Relaxed structures: Fm-3m MgO(100) on P4/nmm AcOBr(001)

2 cells of MgO(100) on 1 of AcOBr(001), with [010] along [100]; the film is strained by +2.6% and +2.6% in the plane and −1.2% along its normal. The learned potential PET-MAD placed the film on the substrate, for up to three pairs of terminations. DFT then relaxed up to 6 Å on each side of the interface, with the rest of the substrate held and the rest of the film rigid, and the same atoms of each slab alone.

The interface (6 Ac, 6 Br, 18 Mg and 24 O atoms), relaxed in r2SCAN+rVV10:
54
Lattice="4.2947 0 0 0 4.2947 0 0 0 53.76" pbc="T T F"
Br 2.14 0.006 6.856
Ac 0.003 2.153 8.413
O 0.008 0.003 9.641
O 2.153 2.152 9.64
Ac 2.152 0.003 10.884
Br 0 2.147 12.344
Br 2.147 0 14.365
Ac 0 2.147 15.856
O 0 0 17.103
O 2.147 2.147 17.103
Ac 2.147 0 18.35
Br 0 2.147 19.841
Br 2.147 0 21.862
Ac 0.002 2.147 23.343
O 2.149 2.147 24.585
O 0.002 4.294 24.585
Ac 2.15 4.294 25.829
Br 0.001 2.148 27.355
O 4.274 0.022 30.346
O 2.127 2.17 30.346
Mg 2.127 0.023 30.418
Mg 4.274 2.17 30.36
O 2.127 0.023 32.449
Mg 4.274 0.023 32.436
Mg 2.127 2.17 32.436
O 4.274 2.17 32.438
Mg 2.127 0.023 34.512
O 4.274 0.023 34.508
O 2.127 2.17 34.508
Mg 4.274 2.17 34.508
O 2.127 0.023 36.578
Mg 4.274 0.023 36.578
Mg 2.127 2.171 36.578
O 4.274 2.171 36.578
Mg 2.127 0.023 38.646
O 4.274 0.023 38.646
O 2.127 2.171 38.646
Mg 4.274 2.171 38.646
O 2.127 0.023 40.713
Mg 4.274 0.023 40.713
Mg 2.127 2.171 40.713
O 4.274 2.171 40.713
Mg 2.124 0.022 42.784
O 4.272 0.021 42.769
O 2.125 2.169 42.769
Mg 4.272 2.169 42.784
O 2.124 0.021 44.835
O 4.272 2.168 44.835
Mg 4.274 0.022 44.853
Mg 2.127 2.169 44.853
Mg 2.127 0.02 46.912
O 4.273 0.02 46.935
O 2.126 2.168 46.935
Mg 4.274 2.167 46.912

The strained slab of Fm-3m MgO(100) alone (18 Mg and 18 O atoms), relaxed in r2SCAN+rVV10:
36
Lattice="4.2947 0 0 0 4.2947 0 0 0 30.24" pbc="T T F"
O 4.286 0.015 6.816
O 2.138 2.162 6.816
Mg 2.138 0.014 6.86
Mg 4.286 2.162 6.86
O 2.138 0.015 8.915
Mg 4.286 0.015 8.907
Mg 2.138 2.162 8.907
O 4.286 2.162 8.915
Mg 2.138 0.015 10.983
O 4.286 0.015 10.981
O 2.138 2.162 10.981
Mg 4.285 2.162 10.983
O 2.138 0.015 13.052
Mg 4.286 0.015 13.052
Mg 2.138 2.162 13.052
O 4.286 2.162 13.052
Mg 2.138 0.015 15.12
O 4.286 0.015 15.12
O 2.138 2.162 15.12
Mg 4.286 2.162 15.12
O 2.138 0.015 17.188
Mg 4.286 0.015 17.188
Mg 2.138 2.162 17.188
O 4.286 2.162 17.188
O 4.284 0.013 19.243
O 2.137 2.161 19.243
Mg 2.136 0.013 19.258
Mg 4.283 2.161 19.258
O 2.136 0.012 21.309
Mg 4.286 0.014 21.327
Mg 2.138 2.161 21.327
O 4.283 2.16 21.309
Mg 2.138 0.012 23.386
O 4.285 0.012 23.409
O 2.138 2.159 23.409
Mg 4.286 2.159 23.386
